Relaxed crystal structures

Sc5Te4 (I4/m), relaxed in PBEsol:
{"group": "I4/m", "cell": {"a": 10.88, "c": 3.965}, "sites": [["Sc", "2a", 0, 0, 0], ["Sc", "8h", 0.3018, 0.3778, 0], ["Te", "8h", 0.0638, 0.2648, 0]]}

Y5S4 (I4/m), relaxed in PBEsol:
{"group": "I4/m", "cell": {"a": 8.561, "c": 5.433}, "sites": [["Y", "2a", 0, 0, 0], ["Y", "8h", 0.397, 0.1968, 0], ["S", "8h", 0.0992, 0.3005, 0]]}
